Relaxed structures from a DFT study of an adlayer of NH3 on Ru(0001)

They can include metastable forms and reference structures, such as a clean host or a free molecule. Learned potentials proposed many of the starting structures, and made any amorphous part.

A slab (H12N4Ru64), relaxed in rev-vdW-DF2 with the first 32 atoms held:
80
Lattice="10.8425 0 0 -5.4212 9.3898 0 0 0 22.5" pbc="T T F"
Ru 0 1.565 6
Ru 2.711 1.565 6
Ru 5.421 1.565 6
Ru 8.132 1.565 6
Ru -1.355 3.912 6
Ru 1.355 3.912 6
Ru 4.066 3.912 6
Ru 6.777 3.912 6
Ru -2.711 6.26 6
Ru 0 6.26 6
Ru 2.711 6.26 6
Ru 5.421 6.26 6
Ru -4.066 8.607 6
Ru -1.355 8.607 6
Ru 1.355 8.607 6
Ru 4.066 8.607 6
Ru 1.355 0.783 8.138
Ru 4.066 0.783 8.138
Ru 6.777 0.783 8.138
Ru 9.487 0.783 8.138
Ru 0 3.13 8.138
Ru 2.711 3.13 8.138
Ru 5.421 3.13 8.138
Ru 8.132 3.13 8.138
Ru -1.355 5.477 8.138
Ru 1.355 5.477 8.138
Ru 4.066 5.477 8.138
Ru 6.777 5.477 8.138
Ru -2.711 7.825 8.138
Ru 0 7.825 8.138
Ru 2.711 7.825 8.138
Ru 5.421 7.825 8.138
Ru 0.01 1.559 10.273
Ru 2.716 1.562 10.257
Ru 5.431 1.56 10.273
Ru 8.133 1.564 10.262
Ru -1.35 3.909 10.257
Ru 1.365 3.907 10.273
Ru 4.068 3.912 10.262
Ru 6.786 3.907 10.273
Ru -2.701 6.255 10.273
Ru 0.002 6.259 10.262
Ru 2.72 6.254 10.273
Ru 5.426 6.257 10.257
Ru -4.064 8.607 10.262
Ru -1.346 8.601 10.273
Ru 1.361 8.604 10.257
Ru 4.076 8.602 10.273
Ru 6.764 0.748 12.325
Ru 1.379 0.811 12.325
Ru 4.071 0.78 12.322
Ru 0.005 3.127 12.322
Ru 2.698 3.096 12.324
Ru 8.155 3.158 12.324
Ru -1.368 5.443 12.325
Ru 4.089 5.506 12.325
Ru 6.782 5.475 12.322
Ru 2.716 7.822 12.322
Ru 5.408 7.791 12.325
Ru 0.023 7.853 12.325
Ru 9.486 0.783 12.376
Ru 5.42 3.131 12.376
Ru 1.354 5.478 12.376
Ru -2.712 7.826 12.376
N 9.491 0.787 14.582
N 5.42 3.125 14.582
N 1.355 5.478 14.582
N -2.711 7.823 14.582
H 8.687 0.247 14.919
H 10.361 0.362 14.919
H 9.429 1.756 14.913
H 6.24 2.611 14.919
H 4.564 2.667 14.914
H 5.456 4.094 14.918
H 0.514 4.995 14.915
H 2.191 4.99 14.92
H 1.361 6.448 14.916
H -1.884 7.319 14.92
H -3.561 7.356 14.916
H -2.686 8.792 14.917

A slab (H15N5Ru64), relaxed in rev-vdW-DF2 with the first 32 atoms held:
84
Lattice="10.8425 0 0 -5.4212 9.3898 0 0 0 22.5" pbc="T T F"
Ru 0 1.565 6
Ru 2.711 1.565 6
Ru 5.421 1.565 6
Ru 8.132 1.565 6
Ru -1.355 3.912 6
Ru 1.355 3.912 6
Ru 4.066 3.912 6
Ru 6.777 3.912 6
Ru -2.711 6.26 6
Ru 0 6.26 6
Ru 2.711 6.26 6
Ru 5.421 6.26 6
Ru -4.066 8.607 6
Ru -1.355 8.607 6
Ru 1.355 8.607 6
Ru 4.066 8.607 6
Ru 1.355 0.783 8.138
Ru 4.066 0.783 8.138
Ru 6.777 0.783 8.138
Ru 9.487 0.783 8.138
Ru 0 3.13 8.138
Ru 2.711 3.13 8.138
Ru 5.421 3.13 8.138
Ru 8.132 3.13 8.138
Ru -1.355 5.477 8.138
Ru 1.355 5.477 8.138
Ru 4.066 5.477 8.138
Ru 6.777 5.477 8.138
Ru -2.711 7.825 8.138
Ru 0 7.825 8.138
Ru 2.711 7.825 8.138
Ru 5.421 7.825 8.138
Ru 0.007 1.565 10.272
Ru 2.716 1.564 10.276
Ru 5.427 1.564 10.271
Ru 8.138 1.565 10.262
Ru -1.349 3.91 10.263
Ru 1.363 3.907 10.255
Ru 4.074 3.907 10.256
Ru 6.785 3.91 10.264
Ru -2.704 6.264 10.283
Ru 0.008 6.267 10.267
Ru 2.716 6.255 10.268
Ru 5.426 6.267 10.267
Ru -4.059 8.599 10.266
Ru -1.349 8.598 10.266
Ru 1.354 8.602 10.26
Ru 4.082 8.601 10.261
Ru 6.795 0.804 12.313
Ru 9.476 0.805 12.314
Ru 0 3.133 12.314
Ru 5.43 3.132 12.315
Ru 8.135 3.075 12.324
Ru 2.717 3.18 12.326
Ru 1.376 5.456 12.319
Ru 4.05 5.457 12.318
Ru -2.708 7.822 12.329
Ru -0.006 7.825 12.325
Ru 5.434 7.823 12.325
Ru 1.339 0.783 12.372
Ru 4.09 0.781 12.371
Ru -1.325 5.484 12.372
Ru 6.755 5.483 12.373
Ru 2.716 7.829 12.374
N 1.143 0.877 14.582
N 4.287 0.875 14.581
N -1.14 5.365 14.583
N 6.566 5.364 14.583
N 2.704 7.87 14.586
H 0.132 0.902 14.764
H 5.297 0.893 14.764
H -0.13 5.311 14.765
H 5.556 5.301 14.761
H 3.498 7.326 14.941
H 1.825 7.464 14.924
H 2.779 8.846 14.895
H 1.54 0.044 15.033
H 3.883 0.045 15.032
H 1.557 1.74 14.955
H 3.878 1.741 14.952
H -1.575 4.511 14.952
H 7.007 4.515 14.955
H -1.517 6.205 15.036
H 6.934 6.209 15.036

A slab (H15N5Ru64), relaxed in rev-vdW-DF2 with the first 32 atoms held:
84
Lattice="10.8425 0 0 -5.4212 9.3898 0 0 0 22.5" pbc="T T F"
Ru 0 1.565 6
Ru 2.711 1.565 6
Ru 5.421 1.565 6
Ru 8.132 1.565 6
Ru -1.355 3.912 6
Ru 1.355 3.912 6
Ru 4.066 3.912 6
Ru 6.777 3.912 6
Ru -2.711 6.26 6
Ru 0 6.26 6
Ru 2.711 6.26 6
Ru 5.421 6.26 6
Ru -4.066 8.607 6
Ru -1.355 8.607 6
Ru 1.355 8.607 6
Ru 4.066 8.607 6
Ru 1.355 0.783 8.138
Ru 4.066 0.783 8.138
Ru 6.777 0.783 8.138
Ru 9.487 0.783 8.138
Ru 0 3.13 8.138
Ru 2.711 3.13 8.138
Ru 5.421 3.13 8.138
Ru 8.132 3.13 8.138
Ru -1.355 5.477 8.138
Ru 1.355 5.477 8.138
Ru 4.066 5.477 8.138
Ru 6.777 5.477 8.138
Ru -2.711 7.825 8.138
Ru 0 7.825 8.138
Ru 2.711 7.825 8.138
Ru 5.421 7.825 8.138
Ru 0.006 1.562 10.274
Ru 2.719 1.564 10.276
Ru 5.426 1.564 10.282
Ru 8.137 1.559 10.257
Ru -1.352 3.907 10.268
Ru 1.371 3.905 10.259
Ru 4.069 3.904 10.272
Ru 6.789 3.91 10.262
Ru -2.705 6.261 10.271
Ru 0.01 6.263 10.263
Ru 2.714 6.257 10.271
Ru 5.427 6.256 10.253
Ru -4.06 8.603 10.266
Ru -1.342 8.6 10.264
Ru 1.356 8.604 10.267
Ru 4.079 8.605 10.26
Ru 6.801 0.78 12.317
Ru 9.465 0.811 12.317
Ru 0.006 3.134 12.315
Ru 8.15 3.087 12.322
Ru 2.69 3.172 12.329
Ru 1.372 5.452 12.324
Ru 4.063 5.474 12.316
Ru 6.767 5.516 12.316
Ru -2.716 7.801 12.32
Ru 0.005 7.815 12.322
Ru 5.448 7.789 12.323
Ru 1.338 0.784 12.371
Ru 4.082 0.761 12.369
Ru 5.448 3.155 12.374
Ru -1.348 5.478 12.373
Ru 2.722 7.83 12.376
N 4.202 0.555 14.585
N 1.09 0.845 14.581
N 5.502 3.4 14.584
N -1.375 5.385 14.583
N 2.804 7.799 14.587
H 0.079 0.959 14.727
H 5.892 4.339 14.736
H 5.205 0.471 14.799
H -1.657 9.041 14.805
H -1.475 4.405 14.873
H -2.17 5.936 14.923
H 2.021 7.244 14.945
H 3.692 7.375 14.878
H 2.743 8.763 14.933
H 1.561 1.665 14.982
H 6.114 2.71 15.036
H 4.555 3.386 14.982
H -0.497 5.766 14.951
H -4.028 9.364 15.033
H 3.782 1.298 15.156

A slab (H15N5Ru64), relaxed in rev-vdW-DF2 with the first 32 atoms held:
84
Lattice="10.8425 0 0 -5.4212 9.3898 0 0 0 22.5" pbc="T T F"
Ru 0 1.565 6
Ru 2.711 1.565 6
Ru 5.421 1.565 6
Ru 8.132 1.565 6
Ru -1.355 3.912 6
Ru 1.355 3.912 6
Ru 4.066 3.912 6
Ru 6.777 3.912 6
Ru -2.711 6.26 6
Ru 0 6.26 6
Ru 2.711 6.26 6
Ru 5.421 6.26 6
Ru -4.066 8.607 6
Ru -1.355 8.607 6
Ru 1.355 8.607 6
Ru 4.066 8.607 6
Ru 1.355 0.783 8.138
Ru 4.066 0.783 8.138
Ru 6.777 0.783 8.138
Ru 9.487 0.783 8.138
Ru 0 3.13 8.138
Ru 2.711 3.13 8.138
Ru 5.421 3.13 8.138
Ru 8.132 3.13 8.138
Ru -1.355 5.477 8.138
Ru 1.355 5.477 8.138
Ru 4.066 5.477 8.138
Ru 6.777 5.477 8.138
Ru -2.711 7.825 8.138
Ru 0 7.825 8.138
Ru 2.711 7.825 8.138
Ru 5.421 7.825 8.138
Ru 0.001 1.561 10.267
Ru 2.724 1.563 10.26
Ru 5.427 1.561 10.266
Ru 8.145 1.558 10.264
Ru -1.351 3.911 10.282
Ru 1.361 3.907 10.257
Ru 4.072 3.909 10.274
Ru 6.785 3.911 10.276
Ru -2.708 6.252 10.272
Ru 0.012 6.257 10.262
Ru 2.714 6.255 10.268
Ru 5.437 6.253 10.259
Ru -4.063 8.604 10.271
Ru -1.349 8.604 10.254
Ru 1.361 8.608 10.271
Ru 4.076 8.611 10.263
Ru 4.093 0.746 12.323
Ru 6.771 0.759 12.32
Ru 9.492 0.773 12.322
Ru 0.025 3.127 12.317
Ru 2.688 3.159 12.317
Ru 1.374 5.434 12.322
Ru 4.072 5.481 12.315
Ru 6.756 5.519 12.329
Ru -2.713 7.821 12.317
Ru 5.438 7.799 12.324
Ru -0.009 7.863 12.316
Ru 1.367 0.787 12.376
Ru 5.404 3.131 12.371
Ru 8.148 3.108 12.369
Ru -1.328 5.503 12.374
Ru 2.718 7.825 12.373
N 1.448 0.758 14.587
N 8.267 2.902 14.585
N 5.155 3.191 14.58
N -1.273 5.747 14.584
N 2.693 7.729 14.583
H 4.144 3.308 14.727
H -0.884 6.686 14.736
H 7.829 1.998 14.805
H -1.573 2.817 14.8
H 0.654 0.217 14.945
H 2.328 0.319 14.879
H 1.402 1.724 14.931
H 2.562 6.752 14.87
H 1.916 8.304 14.927
H 5.454 2.318 15.031
H 5.628 4.008 14.985
H -0.659 5.057 15.034
H -2.219 5.731 14.984
H 3.584 8.079 14.95
H 7.846 3.645 15.156

A slab (H15N5Ru64), relaxed in rev-vdW-DF2 with the first 32 atoms held:
84
Lattice="10.8425 0 0 -5.4212 9.3898 0 0 0 22.5" pbc="T T F"
Ru 0 1.565 6
Ru 2.711 1.565 6
Ru 5.421 1.565 6
Ru 8.132 1.565 6
Ru -1.355 3.912 6
Ru 1.355 3.912 6
Ru 4.066 3.912 6
Ru 6.777 3.912 6
Ru -2.711 6.26 6
Ru 0 6.26 6
Ru 2.711 6.26 6
Ru 5.421 6.26 6
Ru -4.066 8.607 6
Ru -1.355 8.607 6
Ru 1.355 8.607 6
Ru 4.066 8.607 6
Ru 1.355 0.783 8.138
Ru 4.066 0.783 8.138
Ru 6.777 0.783 8.138
Ru 9.487 0.783 8.138
Ru 0 3.13 8.138
Ru 2.711 3.13 8.138
Ru 5.421 3.13 8.138
Ru 8.132 3.13 8.138
Ru -1.355 5.477 8.138
Ru 1.355 5.477 8.138
Ru 4.066 5.477 8.138
Ru 6.777 5.477 8.138
Ru -2.711 7.825 8.138
Ru 0 7.825 8.138
Ru 2.711 7.825 8.138
Ru 5.421 7.825 8.138
Ru 5.428 6.253 10.248
Ru 0.007 1.558 10.273
Ru 2.715 1.565 10.256
Ru 5.428 1.56 10.281
Ru 8.135 1.562 10.252
Ru -1.352 3.907 10.277
Ru 1.367 3.908 10.271
Ru 4.071 3.905 10.268
Ru 6.79 3.908 10.269
Ru -2.708 6.251 10.269
Ru 0.01 6.261 10.261
Ru 2.711 6.253 10.274
Ru -4.062 8.608 10.258
Ru -1.338 8.598 10.265
Ru 1.354 8.604 10.268
Ru 4.073 8.604 10.268
Ru 1.348 0.752 12.313
Ru 6.802 0.782 12.324
Ru 9.481 0.783 12.319
Ru 8.127 3.093 12.321
Ru 2.705 3.158 12.321
Ru 1.382 5.476 12.326
Ru 4.06 5.466 12.317
Ru 6.762 5.508 12.316
Ru -2.732 7.819 12.308
Ru 0.014 7.818 12.327
Ru 5.463 7.821 12.326
Ru 4.056 0.76 12.373
Ru 0.012 3.104 12.371
Ru 5.443 3.148 12.376
Ru -1.363 5.491 12.368
Ru 2.715 7.825 12.377
N 3.936 0.614 14.588
N 0.085 2.905 14.582
N 5.49 3.351 14.588
N -1.495 5.62 14.582
N 2.839 7.839 14.583
H 0.571 2.016 14.754
H 5.99 4.231 14.764
H -2.105 6.426 14.766
H -2.149 9.241 14.768
H 3.754 7.475 14.87
H 2.728 8.804 14.914
H 4.852 0.362 14.979
H 3.569 1.466 15.025
H 6.007 2.58 15.029
H -0.857 2.836 14.985
H 4.542 3.442 14.974
H 0.626 3.666 15.01
H -1.937 4.785 14.985
H -0.574 5.792 15.002
H 2.094 7.245 14.962

A slab (H18N6Ru64), relaxed in rev-vdW-DF2 with the first 32 atoms held:
88
Lattice="10.8425 0 0 -5.4212 9.3898 0 0 0 22.5" pbc="T T F"
Ru 0 1.565 6
Ru 2.711 1.565 6
Ru 5.421 1.565 6
Ru 8.132 1.565 6
Ru -1.355 3.912 6
Ru 1.355 3.912 6
Ru 4.066 3.912 6
Ru 6.777 3.912 6
Ru -2.711 6.26 6
Ru 0 6.26 6
Ru 2.711 6.26 6
Ru 5.421 6.26 6
Ru -4.066 8.607 6
Ru -1.355 8.607 6
Ru 1.355 8.607 6
Ru 4.066 8.607 6
Ru 1.355 0.783 8.138
Ru 4.066 0.783 8.138
Ru 6.777 0.783 8.138
Ru 9.487 0.783 8.138
Ru 0 3.13 8.138
Ru 2.711 3.13 8.138
Ru 5.421 3.13 8.138
Ru 8.132 3.13 8.138
Ru -1.355 5.477 8.138
Ru 1.355 5.477 8.138
Ru 4.066 5.477 8.138
Ru 6.777 5.477 8.138
Ru -2.711 7.825 8.138
Ru 0 7.825 8.138
Ru 2.711 7.825 8.138
Ru 5.421 7.825 8.138
Ru 0.012 1.565 10.257
Ru 2.715 1.558 10.27
Ru 5.43 1.555 10.255
Ru 8.132 1.558 10.263
Ru -1.343 3.904 10.262
Ru 1.356 3.913 10.269
Ru 4.071 3.911 10.277
Ru 6.783 3.917 10.261
Ru 5.429 6.25 10.27
Ru -2.71 6.259 10.256
Ru 0.009 6.256 10.277
Ru 2.718 6.254 10.252
Ru -4.056 8.603 10.269
Ru -1.35 8.606 10.269
Ru 1.366 8.608 10.27
Ru 4.07 8.603 10.276
Ru 1.388 0.779 12.32
Ru 4.051 0.755 12.319
Ru 6.783 0.79 12.316
Ru -0.005 3.126 12.316
Ru 8.134 3.128 12.308
Ru 1.384 5.483 12.32
Ru 4.052 5.493 12.321
Ru 6.788 5.471 12.316
Ru -2.721 7.85 12.32
Ru 2.706 7.797 12.32
Ru 9.483 0.799 12.367
Ru 2.688 3.132 12.371
Ru 5.446 3.126 12.365
Ru -1.362 5.457 12.367
Ru 0.021 7.843 12.371
Ru 5.433 7.798 12.37
N 9.438 0.909 14.588
N 2.488 3.136 14.589
N 5.559 3.11 14.587
N -1.438 5.367 14.589
N 5.532 7.628 14.587
N 0.117 8.018 14.588
H 1.471 3.151 14.737
H 6.029 6.741 14.737
H 0.634 8.893 14.737
H 8.974 1.805 14.783
H 6.565 3.062 14.786
H -1.978 4.517 14.787
H 8.877 0.15 14.993
H -0.461 0.933 14.991
H 2.866 2.279 15.011
H 5.104 2.282 14.989
H 2.891 3.981 15.011
H 5.181 3.977 14.989
H -0.5 5.267 14.995
H -1.934 6.173 14.988
H 0.65 7.249 15.012
H 4.598 7.553 15.008
H -0.816 8.116 15.009
H -4.76 8.386 15.008

A slab (H18N6Ru64), relaxed in rev-vdW-DF2 with the first 32 atoms held:
88
Lattice="10.8425 0 0 -5.4212 9.3898 0 0 0 22.5" pbc="T T F"
Ru 0 1.565 6
Ru 2.711 1.565 6
Ru 5.421 1.565 6
Ru 8.132 1.565 6
Ru -1.355 3.912 6
Ru 1.355 3.912 6
Ru 4.066 3.912 6
Ru 6.777 3.912 6
Ru -2.711 6.26 6
Ru 0 6.26 6
Ru 2.711 6.26 6
Ru 5.421 6.26 6
Ru -4.066 8.607 6
Ru -1.355 8.607 6
Ru 1.355 8.607 6
Ru 4.066 8.607 6
Ru 1.355 0.783 8.138
Ru 4.066 0.783 8.138
Ru 6.777 0.783 8.138
Ru 9.487 0.783 8.138
Ru 0 3.13 8.138
Ru 2.711 3.13 8.138
Ru 5.421 3.13 8.138
Ru 8.132 3.13 8.138
Ru -1.355 5.477 8.138
Ru 1.355 5.477 8.138
Ru 4.066 5.477 8.138
Ru 6.777 5.477 8.138
Ru -2.711 7.825 8.138
Ru 0 7.825 8.138
Ru 2.711 7.825 8.138
Ru 5.421 7.825 8.138
Ru 0.01 1.566 10.26
Ru 2.711 1.559 10.268
Ru 5.431 1.567 10.256
Ru 8.135 1.561 10.275
Ru -1.343 3.909 10.263
Ru 1.359 3.908 10.283
Ru 4.071 3.906 10.277
Ru 6.777 3.908 10.266
Ru -2.702 6.249 10.258
Ru 0.003 6.253 10.268
Ru 2.716 6.255 10.277
Ru 5.428 6.256 10.266
Ru -4.064 8.608 10.258
Ru -1.346 8.606 10.263
Ru 1.368 8.602 10.255
Ru 4.07 8.6 10.265
Ru 1.343 0.771 12.314
Ru 4.103 0.783 12.313
Ru 6.739 0.754 12.326
Ru 0.002 3.128 12.322
Ru 5.43 3.112 12.315
Ru -1.361 5.462 12.315
Ru 6.787 5.485 12.312
Ru 2.702 7.838 12.314
Ru 5.437 7.826 12.311
Ru 0.019 7.853 12.311
Ru 9.501 0.764 12.37
Ru 2.71 3.084 12.376
Ru 8.124 3.145 12.372
Ru 1.325 5.494 12.377
Ru 4.101 5.493 12.37
Ru -2.705 7.821 12.371
N 9.533 0.601 14.588
N 2.749 2.75 14.596
N 7.95 3.239 14.591
N 1.081 5.695 14.599
N 4.308 5.674 14.593
N -2.589 7.867 14.59
H 2.237 1.861 14.679
H 5.301 5.933 14.68
H 0.893 6.697 14.745
H 7.469 4.131 14.76
H 0.228 5.165 14.824
H 4.68 9.154 14.767
H 7.359 2.476 14.943
H 3.722 2.581 14.887
H 3.749 6.466 14.934
H -2.479 6.907 14.936
H -1.775 8.432 14.861
H 8.588 0.448 14.961
H 9.991 1.406 15.032
H -3.448 8.282 14.965
H 8.86 3.263 15.065
H 2.296 3.431 15.217
H 4.142 4.835 15.162
H 1.838 5.411 15.231

A slab (H18N6Ru64), relaxed in rev-vdW-DF2 with the first 32 atoms held:
88
Lattice="10.8425 0 0 -5.4212 9.3898 0 0 0 22.5" pbc="T T F"
Ru 0 1.565 6
Ru 2.711 1.565 6
Ru 5.421 1.565 6
Ru 8.132 1.565 6
Ru -1.355 3.912 6
Ru 1.355 3.912 6
Ru 4.066 3.912 6
Ru 6.777 3.912 6
Ru -2.711 6.26 6
Ru 0 6.26 6
Ru 2.711 6.26 6
Ru 5.421 6.26 6
Ru -4.066 8.607 6
Ru -1.355 8.607 6
Ru 1.355 8.607 6
Ru 4.066 8.607 6
Ru 1.355 0.783 8.138
Ru 4.066 0.783 8.138
Ru 6.777 0.783 8.138
Ru 9.487 0.783 8.138
Ru 0 3.13 8.138
Ru 2.711 3.13 8.138
Ru 5.421 3.13 8.138
Ru 8.132 3.13 8.138
Ru -1.355 5.477 8.138
Ru 1.355 5.477 8.138
Ru 4.066 5.477 8.138
Ru 6.777 5.477 8.138
Ru -2.711 7.825 8.138
Ru 0 7.825 8.138
Ru 2.711 7.825 8.138
Ru 5.421 7.825 8.138
Ru 0.007 1.56 10.262
Ru 2.728 1.557 10.266
Ru 5.422 1.558 10.264
Ru 8.146 1.561 10.261
Ru -1.347 3.916 10.271
Ru 1.364 3.914 10.274
Ru 4.072 3.913 10.281
Ru 6.779 3.908 10.252
Ru -2.704 6.255 10.262
Ru 0.017 6.252 10.266
Ru 2.711 6.253 10.264
Ru 5.435 6.256 10.261
Ru -4.057 8.61 10.271
Ru -1.346 8.609 10.274
Ru 1.362 8.607 10.281
Ru 4.068 8.603 10.252
Ru 9.513 0.74 12.321
Ru 1.352 0.762 12.316
Ru 4.062 0.791 12.323
Ru 5.443 3.126 12.314
Ru 8.115 3.169 12.308
Ru 6.802 5.435 12.321
Ru -1.359 5.457 12.316
Ru 1.351 5.486 12.323
Ru 2.732 7.821 12.314
Ru 5.404 7.864 12.308
Ru 6.801 0.807 12.374
Ru -0.015 3.131 12.368
Ru 2.727 3.115 12.368
Ru 4.09 5.503 12.374
Ru -2.726 7.826 12.368
Ru 0.016 7.809 12.368
N 6.925 1.011 14.59
N 2.843 2.91 14.587
N -0.258 3.105 14.582
N 4.215 5.707 14.59
N 0.132 7.605 14.587
N -2.969 7.801 14.582
H 7.207 1.988 14.741
H -1.255 3.311 14.728
H 4.495 6.685 14.741
H -3.966 8.009 14.727
H 2.414 2.001 14.805
H 3.846 2.837 14.806
H -0.3 6.697 14.805
H 1.134 7.529 14.806
H 7.643 0.386 14.978
H -0.043 2.18 14.976
H 0.286 3.845 15.042
H 4.934 5.084 14.978
H -2.757 6.876 14.977
H -2.424 8.54 15.042
H 6.018 0.872 15.05
H 3.308 5.566 15.051
H 2.411 3.649 15.157
H -0.298 8.345 15.157

A slab (H18N6Ru64), relaxed in rev-vdW-DF2 with the first 32 atoms held:
88
Lattice="10.8425 0 0 -5.4212 9.3898 0 0 0 22.5" pbc="T T F"
Ru 0 1.565 6
Ru 2.711 1.565 6
Ru 5.421 1.565 6
Ru 8.132 1.565 6
Ru -1.355 3.912 6
Ru 1.355 3.912 6
Ru 4.066 3.912 6
Ru 6.777 3.912 6
Ru -2.711 6.26 6
Ru 0 6.26 6
Ru 2.711 6.26 6
Ru 5.421 6.26 6
Ru -4.066 8.607 6
Ru -1.355 8.607 6
Ru 1.355 8.607 6
Ru 4.066 8.607 6
Ru 1.355 0.783 8.138
Ru 4.066 0.783 8.138
Ru 6.777 0.783 8.138
Ru 9.487 0.783 8.138
Ru 0 3.13 8.138
Ru 2.711 3.13 8.138
Ru 5.421 3.13 8.138
Ru 8.132 3.13 8.138
Ru -1.355 5.477 8.138
Ru 1.355 5.477 8.138
Ru 4.066 5.477 8.138
Ru 6.777 5.477 8.138
Ru -2.711 7.825 8.138
Ru 0 7.825 8.138
Ru 2.711 7.825 8.138
Ru 5.421 7.825 8.138
Ru 0.008 1.562 10.265
Ru 2.72 1.557 10.261
Ru 5.425 1.568 10.264
Ru 8.143 1.568 10.259
Ru -1.352 3.911 10.268
Ru 1.364 3.911 10.272
Ru 4.075 3.913 10.279
Ru 6.784 3.905 10.263
Ru -2.704 6.257 10.278
Ru 0.011 6.251 10.258
Ru 2.717 6.252 10.273
Ru 5.429 6.258 10.277
Ru -4.062 8.605 10.27
Ru -1.345 8.61 10.262
Ru 1.359 8.604 10.265
Ru 4.079 8.6 10.254
Ru 1.347 0.756 12.317
Ru 4.079 0.791 12.313
Ru 9.511 0.755 12.318
Ru 5.439 3.104 12.32
Ru 8.122 3.124 12.314
Ru -1.328 5.478 12.314
Ru 1.327 5.516 12.323
Ru 0.018 7.793 12.318
Ru 2.71 7.828 12.306
Ru 5.406 7.873 12.322
Ru 6.786 0.785 12.375
Ru -0.016 3.131 12.37
Ru 2.728 3.109 12.365
Ru 4.067 5.5 12.375
Ru 6.793 5.457 12.364
Ru -2.684 7.846 12.369
N 6.866 0.646 14.589
N 2.834 2.934 14.586
N -0.232 3.093 14.589
N 6.887 5.274 14.583
N 3.853 5.849 14.593
N -2.563 8.014 14.588
H -1.249 3.041 14.727
H 2.838 5.948 14.745
H 4.264 6.781 14.747
H -2.036 8.884 14.735
H 2.428 2.021 14.822
H 3.842 2.886 14.79
H 6.404 4.389 14.79
H -2.963 5.147 14.818
H 7.843 0.511 14.874
H 0.887 9.229 14.891
H 6.492 1.51 14.996
H 0.192 2.263 15.019
H 0.113 3.963 15.013
H -2.037 7.242 15.016
H -3.495 8.122 15.006
H 2.388 3.673 15.142
H 6.488 6.04 15.141
H 4.243 5.178 15.269
